Relaxed structures from a DFT study of an adlayer of atomic Cl on Si-terminated ZrSi2(021) (axes c < a < b)

They can include metastable forms and reference structures, such as a clean host or a free molecule. Learned potentials proposed many of the starting structures, and made any amorphous part.

A slab (ClSi36Zr18), relaxed in rev-vdW-DF2 with the first 30 atoms held:
55
Lattice="9.9472 0 0 -3.7619 9.2084 0 0 0 25" pbc="T T F"
Si 2.498 0.55 6
Si 4.559 3.619 6
Si 6.621 6.689 6
Si 7.399 1.712 6.352
Si -0.487 4.781 6.352
Si 1.575 7.851 6.352
Zr 9.669 0.187 7.045
Zr 1.783 3.256 7.045
Zr 3.845 6.326 7.045
Zr 4.782 1.242 7.301
Zr 6.844 4.311 7.301
Zr -1.041 7.381 7.301
Si -0.833 2.787 7.994
Si 1.229 5.856 7.994
Si 3.291 8.926 7.994
Si 2.007 0.879 8.345
Si 4.068 3.949 8.345
Si 6.13 7.018 8.345
Si 5.917 2.707 9.291
Si -1.969 5.777 9.291
Si 0.093 8.846 9.291
Si 8.756 0.8 9.642
Si 0.871 3.869 9.642
Si 2.932 6.939 9.642
Zr 3.141 2.345 10.335
Zr 5.202 5.414 10.335
Zr -2.683 8.484 10.335
Zr 6.14 0.33 10.591
Zr 8.202 3.4 10.591
Zr 0.316 6.469 10.591
Si 0.505 1.873 11.272
Si 2.563 4.96 11.264
Si 4.642 8.032 11.272
Si 5.432 3.033 11.65
Si -2.47 6.127 11.659
Si -0.42 9.178 11.659
Si 7.247 1.814 12.594
Si -0.636 4.891 12.586
Si 1.417 7.948 12.586
Si 2.229 2.895 12.987
Si 4.349 6.05 12.988
Si -3.538 9.058 13.012
Zr 4.578 1.347 13.629
Zr 6.67 4.461 13.629
Zr -1.242 7.516 13.648
Zr -0.379 2.477 13.864
Zr 1.692 5.546 13.873
Zr 3.749 8.623 13.864
Si 4.013 3.986 14.295
Si 1.832 0.981 14.556
Si 5.969 7.142 14.557
Si 7.041 1.952 14.935
Si -0.848 5.014 14.925
Si 1.224 8.098 14.925
Cl 2.936 4.704 16.083

A slab (ClSi36Zr18), relaxed in rev-vdW-DF2 with the first 30 atoms held:
55
Lattice="9.9472 0 0 -3.7619 9.2084 0 0 0 25" pbc="T T F"
Si 2.498 0.55 6
Si 4.559 3.619 6
Si 6.621 6.689 6
Si 7.399 1.712 6.352
Si -0.487 4.781 6.352
Si 1.575 7.851 6.352
Zr 9.669 0.187 7.045
Zr 1.783 3.256 7.045
Zr 3.845 6.326 7.045
Zr 4.782 1.242 7.301
Zr 6.844 4.311 7.301
Zr -1.041 7.381 7.301
Si -0.833 2.787 7.994
Si 1.229 5.856 7.994
Si 3.291 8.926 7.994
Si 2.007 0.879 8.345
Si 4.068 3.949 8.345
Si 6.13 7.018 8.345
Si 5.917 2.707 9.291
Si -1.969 5.777 9.291
Si 0.093 8.846 9.291
Si 8.756 0.8 9.642
Si 0.871 3.869 9.642
Si 2.932 6.939 9.642
Zr 3.141 2.345 10.335
Zr 5.202 5.414 10.335
Zr -2.683 8.484 10.335
Zr 6.14 0.33 10.591
Zr 8.202 3.4 10.591
Zr 0.316 6.469 10.591
Si 0.513 1.882 11.286
Si 2.578 4.949 11.273
Si 4.637 8.023 11.286
Si -2.472 6.134 11.646
Si -0.43 9.176 11.647
Si 5.403 3.052 11.672
Si -0.651 4.895 12.59
Si 1.408 7.96 12.59
Si 7.212 1.837 12.672
Si 2.251 2.95 13.001
Si 4.307 6.01 13
Si -3.562 9.074 12.966
Zr 4.49 1.356 13.615
Zr 6.627 4.539 13.615
Zr -1.261 7.528 13.636
Zr -0.389 2.476 13.876
Zr 1.666 5.562 13.866
Zr 3.746 8.633 13.876
Si 1.838 1.006 14.487
Si 5.95 7.127 14.488
Si 3.868 4.085 14.557
Si -0.861 5.017 14.928
Si 1.215 8.108 14.928
Si 6.585 2.258 15.054
Cl 8.379 1.054 15.879

A slab (Cl3Si36Zr18), relaxed in rev-vdW-DF2 with the first 30 atoms held:
57
Lattice="9.9472 0 0 -3.7619 9.2084 0 0 0 25" pbc="T T F"
Si 2.498 0.55 6
Si 4.559 3.619 6
Si 6.621 6.689 6
Si 7.399 1.712 6.352
Si -0.487 4.781 6.352
Si 1.575 7.851 6.352
Zr 9.669 0.187 7.045
Zr 1.783 3.256 7.045
Zr 3.845 6.326 7.045
Zr 4.782 1.242 7.301
Zr 6.844 4.311 7.301
Zr -1.041 7.381 7.301
Si -0.833 2.787 7.994
Si 1.229 5.856 7.994
Si 3.291 8.926 7.994
Si 2.007 0.879 8.345
Si 4.068 3.949 8.345
Si 6.13 7.018 8.345
Si 5.917 2.707 9.291
Si -1.969 5.777 9.291
Si 0.093 8.846 9.291
Si 8.756 0.8 9.642
Si 0.871 3.869 9.642
Si 2.932 6.939 9.642
Zr 3.141 2.345 10.335
Zr 5.202 5.414 10.335
Zr -2.683 8.484 10.335
Zr 6.14 0.33 10.591
Zr 8.202 3.4 10.591
Zr 0.316 6.469 10.591
Si 0.498 1.892 11.25
Si 2.56 4.962 11.25
Si 4.622 8.031 11.25
Si 5.465 3.01 11.64
Si -2.42 6.08 11.64
Si -0.358 9.149 11.64
Si 7.302 1.777 12.573
Si -0.583 4.846 12.573
Si 1.479 7.915 12.573
Si 2.271 2.929 12.962
Si 4.333 5.998 12.963
Si -3.552 9.068 12.962
Zr 4.655 1.328 13.62
Zr 6.716 4.397 13.62
Zr -1.169 7.467 13.62
Zr -0.341 2.457 13.863
Zr 1.72 5.526 13.863
Zr 3.782 8.595 13.864
Si 2.002 0.883 14.317
Si 4.063 3.952 14.317
Si 6.125 7.021 14.316
Si 7.074 1.931 14.918
Si -0.812 5 14.918
Si 1.25 8.069 14.918
Cl 0.913 1.614 16.092
Cl 2.974 4.684 16.092
Cl 5.036 7.753 16.091

A slab (Cl3Si36Zr18), relaxed in rev-vdW-DF2 with the first 30 atoms held:
57
Lattice="9.9472 0 0 -3.7619 9.2084 0 0 0 25" pbc="T T F"
Si 2.498 0.55 6
Si 4.559 3.619 6
Si 6.621 6.689 6
Si 7.399 1.712 6.352
Si -0.487 4.781 6.352
Si 1.575 7.851 6.352
Zr 9.669 0.187 7.045
Zr 1.783 3.256 7.045
Zr 3.845 6.326 7.045
Zr 4.782 1.242 7.301
Zr 6.844 4.311 7.301
Zr -1.041 7.381 7.301
Si -0.833 2.787 7.994
Si 1.229 5.856 7.994
Si 3.291 8.926 7.994
Si 2.007 0.879 8.345
Si 4.068 3.949 8.345
Si 6.13 7.018 8.345
Si 5.917 2.707 9.291
Si -1.969 5.777 9.291
Si 0.093 8.846 9.291
Si 8.756 0.8 9.642
Si 0.871 3.869 9.642
Si 2.932 6.939 9.642
Zr 3.141 2.345 10.335
Zr 5.202 5.414 10.335
Zr -2.683 8.484 10.335
Zr 6.14 0.33 10.591
Zr 8.202 3.4 10.591
Zr 0.316 6.469 10.591
Si 0.499 1.88 11.263
Si 2.566 4.98 11.282
Si 4.627 8.033 11.271
Si 5.482 3.044 11.61
Si -2.45 6.072 11.616
Si -0.369 9.142 11.624
Si 7.3 1.8 12.573
Si -0.581 4.845 12.572
Si 1.359 7.977 12.788
Si 2.244 2.952 12.957
Si 4.368 6.045 12.976
Si -3.578 9.029 12.982
Zr 4.623 1.455 13.526
Zr 6.703 4.446 13.615
Zr -1.326 7.426 13.568
Zr -0.36 2.46 13.877
Zr 3.755 8.603 13.908
Zr 1.728 5.552 13.974
Si 2.02 0.859 14.328
Si 4.052 3.988 14.273
Si 5.991 7.103 14.528
Si 7.014 1.917 14.905
Si -0.814 5.03 14.905
Si 0.323 8.717 15.27
Cl 2.477 7.396 15.837
Cl 0.885 1.536 16.083
Cl 2.992 4.32 16.133

A slab (Cl4Si36Zr18), relaxed in rev-vdW-DF2 with the first 30 atoms held:
58
Lattice="9.9472 0 0 -3.7619 9.2084 0 0 0 25" pbc="T T F"
Si 2.498 0.55 6
Si 4.559 3.619 6
Si 6.621 6.689 6
Si 7.399 1.712 6.352
Si -0.487 4.781 6.352
Si 1.575 7.851 6.352
Zr 9.669 0.187 7.045
Zr 1.783 3.256 7.045
Zr 3.845 6.326 7.045
Zr 4.782 1.242 7.301
Zr 6.844 4.311 7.301
Zr -1.041 7.381 7.301
Si -0.833 2.787 7.994
Si 1.229 5.856 7.994
Si 3.291 8.926 7.994
Si 2.007 0.879 8.345
Si 4.068 3.949 8.345
Si 6.13 7.018 8.345
Si 5.917 2.707 9.291
Si -1.969 5.777 9.291
Si 0.093 8.846 9.291
Si 8.756 0.8 9.642
Si 0.871 3.869 9.642
Si 2.932 6.939 9.642
Zr 3.141 2.345 10.335
Zr 5.202 5.414 10.335
Zr -2.683 8.484 10.335
Zr 6.14 0.33 10.591
Zr 8.202 3.4 10.591
Zr 0.316 6.469 10.591
Si 0.498 1.89 11.244
Si 2.562 4.963 11.244
Si 4.617 8.034 11.234
Si -2.418 6.079 11.632
Si 5.439 2.994 11.658
Si -0.353 9.179 11.658
Si 7.28 1.785 12.569
Si -0.591 4.851 12.577
Si 1.462 7.933 12.569
Si 4.318 6.022 12.945
Si -3.58 9.073 12.945
Si 2.287 2.918 12.993
Zr 6.713 4.404 13.619
Zr -1.176 7.467 13.619
Zr 4.638 1.339 13.808
Zr -0.338 2.463 13.847
Zr 1.716 5.52 13.847
Zr 3.767 8.606 13.876
Si 1.938 0.844 14.334
Si 4.075 4.026 14.333
Si 6.115 7.029 14.313
Si 7.124 1.949 14.916
Si -0.829 5.011 14.922
Si 1.252 8.015 14.916
Cl 0.845 1.596 16.076
Cl 2.966 4.752 16.076
Cl 5.029 7.758 16.086
Cl 4.266 1.588 16.339

A slab (Cl4Si36Zr18), relaxed in rev-vdW-DF2 with the first 30 atoms held:
58
Lattice="9.9472 0 0 -3.7619 9.2084 0 0 0 25" pbc="T T F"
Si 2.498 0.55 6
Si 4.559 3.619 6
Si 6.621 6.689 6
Si 7.399 1.712 6.352
Si -0.487 4.781 6.352
Si 1.575 7.851 6.352
Zr 9.669 0.187 7.045
Zr 1.783 3.256 7.045
Zr 3.845 6.326 7.045
Zr 4.782 1.242 7.301
Zr 6.844 4.311 7.301
Zr -1.041 7.381 7.301
Si -0.833 2.787 7.994
Si 1.229 5.856 7.994
Si 3.291 8.926 7.994
Si 2.007 0.879 8.345
Si 4.068 3.949 8.345
Si 6.13 7.018 8.345
Si 5.917 2.707 9.291
Si -1.969 5.777 9.291
Si 0.093 8.846 9.291
Si 8.756 0.8 9.642
Si 0.871 3.869 9.642
Si 2.932 6.939 9.642
Zr 3.141 2.345 10.335
Zr 5.202 5.414 10.335
Zr -2.683 8.484 10.335
Zr 6.14 0.33 10.591
Zr 8.202 3.4 10.591
Zr 0.316 6.469 10.591
Si 2.56 4.958 11.237
Si 4.623 8.028 11.247
Si 0.502 1.899 11.255
Si 5.477 3.005 11.642
Si -2.411 6.093 11.647
Si -0.368 9.142 11.651
Si 7.32 1.771 12.584
Si -0.57 4.85 12.566
Si 1.477 7.913 12.563
Si 4.326 5.988 12.95
Si 2.276 2.917 12.976
Si -3.547 9.071 12.974
Zr 4.668 1.316 13.628
Zr 6.72 4.392 13.599
Zr -1.171 7.468 13.671
Zr 1.727 5.511 13.841
Zr -0.343 2.468 13.907
Zr 3.793 8.589 13.854
Si 2.011 0.888 14.338
Si 4.075 3.943 14.314
Si 6.101 6.991 14.299
Si 7.05 1.93 14.93
Si 1.288 8.047 14.903
Si -0.742 5 14.971
Cl 0.912 1.582 16.113
Cl 2.999 4.682 16.083
Cl 5.041 7.747 16.076
Cl -1.358 6.521 16.489

A slab (Cl4Si36Zr18), relaxed in rev-vdW-DF2 with the first 30 atoms held:
58
Lattice="9.9472 0 0 -3.7619 9.2084 0 0 0 25" pbc="T T F"
Si 2.498 0.55 6
Si 4.559 3.619 6
Si 6.621 6.689 6
Si 7.399 1.712 6.352
Si -0.487 4.781 6.352
Si 1.575 7.851 6.352
Zr 9.669 0.187 7.045
Zr 1.783 3.256 7.045
Zr 3.845 6.326 7.045
Zr 4.782 1.242 7.301
Zr 6.844 4.311 7.301
Zr -1.041 7.381 7.301
Si -0.833 2.787 7.994
Si 1.229 5.856 7.994
Si 3.291 8.926 7.994
Si 2.007 0.879 8.345
Si 4.068 3.949 8.345
Si 6.13 7.018 8.345
Si 5.917 2.707 9.291
Si -1.969 5.777 9.291
Si 0.093 8.846 9.291
Si 8.756 0.8 9.642
Si 0.871 3.869 9.642
Si 2.932 6.939 9.642
Zr 3.141 2.345 10.335
Zr 5.202 5.414 10.335
Zr -2.683 8.484 10.335
Zr 6.14 0.33 10.591
Zr 8.202 3.4 10.591
Zr 0.316 6.469 10.591
Si 0.499 1.896 11.247
Si 2.557 4.96 11.247
Si 4.625 8.029 11.257
Si 5.473 3.008 11.643
Si -2.417 6.078 11.646
Si -0.353 9.143 11.643
Si 7.313 1.771 12.578
Si -0.58 4.844 12.561
Si 1.488 7.907 12.578
Si 2.278 2.924 12.969
Si 4.339 5.996 12.975
Si -3.548 9.062 12.975
Zr 4.666 1.321 13.626
Zr 6.718 4.392 13.607
Zr -1.163 7.467 13.607
Zr -0.332 2.478 13.873
Zr 1.705 5.509 13.872
Zr 3.789 8.591 13.884
Si 2.008 0.882 14.322
Si 4.066 3.947 14.323
Si 6.147 7.008 14.336
Si 7.08 1.94 14.923
Si 1.243 8.059 14.923
Si -0.753 4.96 15.028
Cl 0.926 1.601 16.093
Cl 2.991 4.678 16.093
Cl 5.045 7.747 16.097
Cl -1.371 5.375 17.03

A slab (Cl4Si36Zr18), relaxed in rev-vdW-DF2 with the first 30 atoms held:
58
Lattice="9.9472 0 0 -3.7619 9.2084 0 0 0 25" pbc="T T F"
Si 2.498 0.55 6
Si 4.559 3.619 6
Si 6.621 6.689 6
Si 7.399 1.712 6.352
Si -0.487 4.781 6.352
Si 1.575 7.851 6.352
Zr 9.669 0.187 7.045
Zr 1.783 3.256 7.045
Zr 3.845 6.326 7.045
Zr 4.782 1.242 7.301
Zr 6.844 4.311 7.301
Zr -1.041 7.381 7.301
Si -0.833 2.787 7.994
Si 1.229 5.856 7.994
Si 3.291 8.926 7.994
Si 2.007 0.879 8.345
Si 4.068 3.949 8.345
Si 6.13 7.018 8.345
Si 5.917 2.707 9.291
Si -1.969 5.777 9.291
Si 0.093 8.846 9.291
Si 8.756 0.8 9.642
Si 0.871 3.869 9.642
Si 2.932 6.939 9.642
Zr 3.141 2.345 10.335
Zr 5.202 5.414 10.335
Zr -2.683 8.484 10.335
Zr 6.14 0.33 10.591
Zr 8.202 3.4 10.591
Zr 0.316 6.469 10.591
Si 0.495 1.89 11.247
Si 4.623 8.035 11.246
Si 2.564 4.959 11.257
Si 5.468 3.008 11.646
Si -2.414 6.073 11.643
Si -0.351 9.146 11.643
Si 7.305 1.774 12.562
Si -0.573 4.837 12.578
Si 1.49 7.909 12.577
Si 2.278 2.926 12.975
Si 4.338 5.993 12.975
Si -3.545 9.063 12.968
Zr 4.656 1.321 13.607
Zr 6.723 4.398 13.607
Zr -1.156 7.458 13.625
Zr -0.358 2.439 13.873
Zr 1.727 5.521 13.884
Zr 3.792 8.617 13.872
Si 2.005 0.875 14.322
Si 4.087 3.936 14.335
Si 6.133 7.021 14.322
Si -0.818 4.99 14.923
Si 1.258 8.078 14.922
Si 7.13 1.891 15.027
Cl 0.93 1.603 16.093
Cl 2.985 4.677 16.098
Cl 5.052 7.742 16.092
Cl 6.49 2.315 17.02

A slab (Cl5Si36Zr18), relaxed in rev-vdW-DF2 with the first 30 atoms held:
59
Lattice="9.9472 0 0 -3.7619 9.2084 0 0 0 25" pbc="T T F"
Si 2.498 0.55 6
Si 4.559 3.619 6
Si 6.621 6.689 6
Si 7.399 1.712 6.352
Si -0.487 4.781 6.352
Si 1.575 7.851 6.352
Zr 9.669 0.187 7.045
Zr 1.783 3.256 7.045
Zr 3.845 6.326 7.045
Zr 4.782 1.242 7.301
Zr 6.844 4.311 7.301
Zr -1.041 7.381 7.301
Si -0.833 2.787 7.994
Si 1.229 5.856 7.994
Si 3.291 8.926 7.994
Si 2.007 0.879 8.345
Si 4.068 3.949 8.345
Si 6.13 7.018 8.345
Si 5.917 2.707 9.291
Si -1.969 5.777 9.291
Si 0.093 8.846 9.291
Si 8.756 0.8 9.642
Si 0.871 3.869 9.642
Si 2.932 6.939 9.642
Zr 3.141 2.345 10.335
Zr 5.202 5.414 10.335
Zr -2.683 8.484 10.335
Zr 6.14 0.33 10.591
Zr 8.202 3.4 10.591
Zr 0.316 6.469 10.591
Si 0.495 1.893 11.229
Si 2.561 4.961 11.237
Si 4.62 8.034 11.23
Si -2.44 6.064 11.649
Si -0.351 9.174 11.649
Si 5.454 3.018 11.669
Si 7.276 1.794 12.566
Si -0.613 4.855 12.575
Si 1.459 7.939 12.575
Si -3.586 9.091 12.932
Si 2.261 2.919 12.976
Si 4.338 6.012 12.976
Zr -1.165 7.464 13.623
Zr 4.637 1.343 13.787
Zr 6.695 4.408 13.787
Zr 1.719 5.527 13.836
Zr -0.349 2.466 13.863
Zr 3.77 8.599 13.863
Si 1.938 0.846 14.328
Si 4.014 3.985 14.332
Si 6.136 7.095 14.328
Si 7.134 1.89 14.919
Si -0.773 5.015 14.92
Si 1.251 8.027 14.919
Cl 0.859 1.597 16.074
Cl 2.918 4.721 16.062
Cl 5.031 7.809 16.074
Cl 4.282 1.588 16.319
Cl 6.334 4.644 16.319

A slab (Cl5Si36Zr18), relaxed in rev-vdW-DF2 with the first 30 atoms held:
59
Lattice="9.9472 0 0 -3.7619 9.2084 0 0 0 25" pbc="T T F"
Si 2.498 0.55 6
Si 4.559 3.619 6
Si 6.621 6.689 6
Si 7.399 1.712 6.352
Si -0.487 4.781 6.352
Si 1.575 7.851 6.352
Zr 9.669 0.187 7.045
Zr 1.783 3.256 7.045
Zr 3.845 6.326 7.045
Zr 4.782 1.242 7.301
Zr 6.844 4.311 7.301
Zr -1.041 7.381 7.301
Si -0.833 2.787 7.994
Si 1.229 5.856 7.994
Si 3.291 8.926 7.994
Si 2.007 0.879 8.345
Si 4.068 3.949 8.345
Si 6.13 7.018 8.345
Si 5.917 2.707 9.291
Si -1.969 5.777 9.291
Si 0.093 8.846 9.291
Si 8.756 0.8 9.642
Si 0.871 3.869 9.642
Si 2.932 6.939 9.642
Zr 3.141 2.345 10.335
Zr 5.202 5.414 10.335
Zr -2.683 8.484 10.335
Zr 6.14 0.33 10.591
Zr 8.202 3.4 10.591
Zr 0.316 6.469 10.591
Si 0.499 1.884 11.237
Si 2.564 4.968 11.25
Si 4.625 8.034 11.242
Si -0.339 9.156 11.65
Si 5.468 3.01 11.656
Si -2.421 6.07 11.653
Si 7.316 1.781 12.566
Si -0.57 4.833 12.569
Si 1.513 7.916 12.57
Si 2.261 2.913 12.959
Si 4.342 5.992 12.981
Si -3.551 9.045 12.957
Zr -1.151 7.442 13.603
Zr 4.656 1.32 13.652
Zr 6.725 4.386 13.676
Zr -0.33 2.429 13.835
Zr 1.728 5.534 13.907
Zr 3.798 8.587 13.878
Si 1.987 0.841 14.297
Si 4.036 3.932 14.294
Si 6.148 7.016 14.326
Si -0.789 4.97 14.905
Si 7.161 1.905 14.962
Si 1.323 8.062 14.968
Cl 0.933 1.599 16.069
Cl 2.989 4.636 16.095
Cl 5.065 7.716 16.101
Cl 6.533 3.487 16.435
Cl 4.442 0.378 16.463

A slab (Cl5Si36Zr18), relaxed in rev-vdW-DF2 with the first 30 atoms held:
59
Lattice="9.9472 0 0 -3.7619 9.2084 0 0 0 25" pbc="T T F"
Si 2.498 0.55 6
Si 4.559 3.619 6
Si 6.621 6.689 6
Si 7.399 1.712 6.352
Si -0.487 4.781 6.352
Si 1.575 7.851 6.352
Zr 9.669 0.187 7.045
Zr 1.783 3.256 7.045
Zr 3.845 6.326 7.045
Zr 4.782 1.242 7.301
Zr 6.844 4.311 7.301
Zr -1.041 7.381 7.301
Si -0.833 2.787 7.994
Si 1.229 5.856 7.994
Si 3.291 8.926 7.994
Si 2.007 0.879 8.345
Si 4.068 3.949 8.345
Si 6.13 7.018 8.345
Si 5.917 2.707 9.291
Si -1.969 5.777 9.291
Si 0.093 8.846 9.291
Si 8.756 0.8 9.642
Si 0.871 3.869 9.642
Si 2.932 6.939 9.642
Zr 3.141 2.345 10.335
Zr 5.202 5.414 10.335
Zr -2.683 8.484 10.335
Zr 6.14 0.33 10.591
Zr 8.202 3.4 10.591
Zr 0.316 6.469 10.591
Si 0.497 1.901 11.241
Si 2.56 4.957 11.234
Si 4.626 8.029 11.239
Si -0.368 9.143 11.644
Si 5.48 3.03 11.656
Si -2.43 6.075 11.663
Si 7.302 1.786 12.576
Si -0.599 4.862 12.592
Si 1.472 7.919 12.559
Si 2.244 2.921 12.95
Si 4.338 5.97 12.982
Si -3.562 9.091 12.961
Zr 4.663 1.309 13.625
Zr -1.175 7.477 13.682
Zr 6.697 4.399 13.766
Zr 1.723 5.512 13.823
Zr 3.792 8.581 13.835
Zr -0.353 2.474 13.915
Si 1.999 0.896 14.327
Si 4.006 3.895 14.335
Si 6.107 7.061 14.297
Si 7.068 1.879 14.92
Si 1.294 8.056 14.893
Si -0.719 5.031 15.003
Cl 0.912 1.589 16.107
Cl 2.899 4.646 16.063
Cl 5.043 7.793 16.062
Cl 6.235 4.557 16.29
Cl -1.244 6.74 16.405

A slab (Cl5Si36Zr18), relaxed in rev-vdW-DF2 with the first 30 atoms held:
59
Lattice="9.9472 0 0 -3.7619 9.2084 0 0 0 25" pbc="T T F"
Si 2.498 0.55 6
Si 4.559 3.619 6
Si 6.621 6.689 6
Si 7.399 1.712 6.352
Si -0.487 4.781 6.352
Si 1.575 7.851 6.352
Zr 9.669 0.187 7.045
Zr 1.783 3.256 7.045
Zr 3.845 6.326 7.045
Zr 4.782 1.242 7.301
Zr 6.844 4.311 7.301
Zr -1.041 7.381 7.301
Si -0.833 2.787 7.994
Si 1.229 5.856 7.994
Si 3.291 8.926 7.994
Si 2.007 0.879 8.345
Si 4.068 3.949 8.345
Si 6.13 7.018 8.345
Si 5.917 2.707 9.291
Si -1.969 5.777 9.291
Si 0.093 8.846 9.291
Si 8.756 0.8 9.642
Si 0.871 3.869 9.642
Si 2.932 6.939 9.642
Zr 3.141 2.345 10.335
Zr 5.202 5.414 10.335
Zr -2.683 8.484 10.335
Zr 6.14 0.33 10.591
Zr 8.202 3.4 10.591
Zr 0.316 6.469 10.591
Si 2.563 4.958 11.234
Si 4.626 8.03 11.234
Si 0.495 1.894 11.256
Si 5.468 2.994 11.65
Si -2.404 6.084 11.65
Si -0.366 9.154 11.662
Si 7.318 1.752 12.571
Si -0.554 4.841 12.571
Si 1.478 7.916 12.554
Si 4.333 5.998 12.928
Si 2.276 2.92 12.979
Si -3.542 9.067 12.979
Zr 6.736 4.384 13.587
Zr 4.659 1.315 13.674
Zr -1.156 7.467 13.674
Zr 1.74 5.507 13.836
Zr 3.807 8.584 13.836
Zr -0.354 2.465 13.959
Si 2.006 0.88 14.334
Si 4.092 3.983 14.284
Si 6.108 6.983 14.284
Si 1.317 8.024 14.889
Si 7.096 1.849 14.969
Si -0.728 5.009 14.969
Cl 0.956 1.591 16.129
Cl 3.01 4.677 16.067
Cl 5.057 7.724 16.066
Cl 5.411 1.855 16.446
Cl -1.369 6.565 16.447

A slab (Cl6Si36Zr18), relaxed in rev-vdW-DF2 with the first 30 atoms held:
60
Lattice="9.9472 0 0 -3.7619 9.2084 0 0 0 25" pbc="T T F"
Si 2.498 0.55 6
Si 4.559 3.619 6
Si 6.621 6.689 6
Si 7.399 1.712 6.352
Si -0.487 4.781 6.352
Si 1.575 7.851 6.352
Zr 9.669 0.187 7.045
Zr 1.783 3.256 7.045
Zr 3.845 6.326 7.045
Zr 4.782 1.242 7.301
Zr 6.844 4.311 7.301
Zr -1.041 7.381 7.301
Si -0.833 2.787 7.994
Si 1.229 5.856 7.994
Si 3.291 8.926 7.994
Si 2.007 0.879 8.345
Si 4.068 3.949 8.345
Si 6.13 7.018 8.345
Si 5.917 2.707 9.291
Si -1.969 5.777 9.291
Si 0.093 8.846 9.291
Si 8.756 0.8 9.642
Si 0.871 3.869 9.642
Si 2.932 6.939 9.642
Zr 3.141 2.345 10.335
Zr 5.202 5.414 10.335
Zr -2.683 8.484 10.335
Zr 6.14 0.33 10.591
Zr 8.202 3.4 10.591
Zr 0.316 6.469 10.591
Si 0.494 1.895 11.227
Si 2.556 4.965 11.226
Si 4.618 8.035 11.227
Si 5.455 3.017 11.663
Si -2.43 6.087 11.663
Si -0.368 9.156 11.663
Si 7.279 1.792 12.566
Si -0.607 4.862 12.567
Si 1.455 7.931 12.567
Si 2.254 2.941 12.959
Si 4.316 6.01 12.959
Si -3.57 9.079 12.959
Zr 4.644 1.335 13.766
Zr 6.705 4.405 13.766
Zr -1.181 7.474 13.765
Zr -0.345 2.458 13.861
Zr 1.717 5.528 13.861
Zr 3.779 8.597 13.861
Si 1.96 0.91 14.307
Si 4.023 3.979 14.308
Si 6.084 7.049 14.309
Si 7.141 1.885 14.919
Si -0.745 4.955 14.919
Si 1.317 8.024 14.919
Cl 0.891 1.629 16.058
Cl 2.952 4.698 16.059
Cl 5.014 7.768 16.059
Cl 4.334 1.541 16.307
Cl 6.397 4.612 16.308
Cl -1.49 7.681 16.307

A slab (Cl6Si36Zr18), relaxed in rev-vdW-DF2 with the first 30 atoms held:
60
Lattice="9.9472 0 0 -3.7619 9.2084 0 0 0 25" pbc="T T F"
Si 2.498 0.55 6
Si 4.559 3.619 6
Si 6.621 6.689 6
Si 7.399 1.712 6.352
Si -0.487 4.781 6.352
Si 1.575 7.851 6.352
Zr 9.669 0.187 7.045
Zr 1.783 3.256 7.045
Zr 3.845 6.326 7.045
Zr 4.782 1.242 7.301
Zr 6.844 4.311 7.301
Zr -1.041 7.381 7.301
Si -0.833 2.787 7.994
Si 1.229 5.856 7.994
Si 3.291 8.926 7.994
Si 2.007 0.879 8.345
Si 4.068 3.949 8.345
Si 6.13 7.018 8.345
Si 5.917 2.707 9.291
Si -1.969 5.777 9.291
Si 0.093 8.846 9.291
Si 8.756 0.8 9.642
Si 0.871 3.869 9.642
Si 2.932 6.939 9.642
Zr 3.141 2.345 10.335
Zr 5.202 5.414 10.335
Zr -2.683 8.484 10.335
Zr 6.14 0.33 10.591
Zr 8.202 3.4 10.591
Zr 0.316 6.469 10.591
Si 0.501 1.892 11.24
Si 2.562 4.961 11.24
Si 4.624 8.031 11.24
Si 5.476 3.009 11.66
Si -2.409 6.078 11.66
Si -0.347 9.147 11.66
Si 7.332 1.773 12.569
Si -0.553 4.843 12.569
Si 1.509 7.912 12.569
Si 2.273 2.905 12.965
Si 4.335 5.974 12.964
Si -3.551 9.044 12.965
Zr 4.667 1.3 13.654
Zr 6.729 4.37 13.654
Zr -1.157 7.439 13.654
Zr -0.323 2.441 13.873
Zr 1.739 5.51 13.873
Zr 3.801 8.58 13.873
Si 1.991 0.852 14.288
Si 4.053 3.921 14.288
Si 6.115 6.991 14.288
Si 7.162 1.901 14.96
Si -0.723 4.97 14.96
Si 1.339 8.04 14.959
Cl 0.946 1.558 16.08
Cl 3.007 4.627 16.08
Cl 5.069 7.697 16.08
Cl 4.468 0.428 16.413
Cl 6.53 3.498 16.413
Cl -1.355 6.567 16.413

A slab (Cl6Si36Zr18), relaxed in rev-vdW-DF2 with the first 30 atoms held:
60
Lattice="9.9472 0 0 -3.7619 9.2084 0 0 0 25" pbc="T T F"
Si 2.498 0.55 6
Si 4.559 3.619 6
Si 6.621 6.689 6
Si 7.399 1.712 6.352
Si -0.487 4.781 6.352
Si 1.575 7.851 6.352
Zr 9.669 0.187 7.045
Zr 1.783 3.256 7.045
Zr 3.845 6.326 7.045
Zr 4.782 1.242 7.301
Zr 6.844 4.311 7.301
Zr -1.041 7.381 7.301
Si -0.833 2.787 7.994
Si 1.229 5.856 7.994
Si 3.291 8.926 7.994
Si 2.007 0.879 8.345
Si 4.068 3.949 8.345
Si 6.13 7.018 8.345
Si 5.917 2.707 9.291
Si -1.969 5.777 9.291
Si 0.093 8.846 9.291
Si 8.756 0.8 9.642
Si 0.871 3.869 9.642
Si 2.932 6.939 9.642
Zr 3.141 2.345 10.335
Zr 5.202 5.414 10.335
Zr -2.683 8.484 10.335
Zr 6.14 0.33 10.591
Zr 8.202 3.4 10.591
Zr 0.316 6.469 10.591
Si 0.497 1.901 11.238
Si 2.56 4.958 11.225
Si 4.62 8.031 11.225
Si 5.461 3.013 11.669
Si -2.427 6.074 11.656
Si -0.363 9.166 11.661
Si 1.471 7.931 12.546
Si 7.293 1.781 12.568
Si -0.604 4.866 12.598
Si -3.587 9.087 12.941
Si 2.261 2.905 12.975
Si 4.331 5.992 12.964
Zr -1.169 7.471 13.676
Zr 4.647 1.316 13.774
Zr 6.699 4.389 13.758
Zr 1.724 5.504 13.81
Zr 3.785 8.585 13.849
Zr -0.345 2.473 13.914
Si 1.945 0.849 14.322
Si 4.023 3.963 14.313
Si 6.107 7.059 14.284
Si 7.132 1.875 14.919
Si 1.318 7.993 14.885
Si -0.71 5.019 15.003
Cl 2.919 4.674 16.043
Cl 0.878 1.563 16.091
Cl 5.054 7.774 16.057
Cl 4.303 1.532 16.308
Cl 6.263 4.535 16.277
Cl -1.239 6.713 16.385
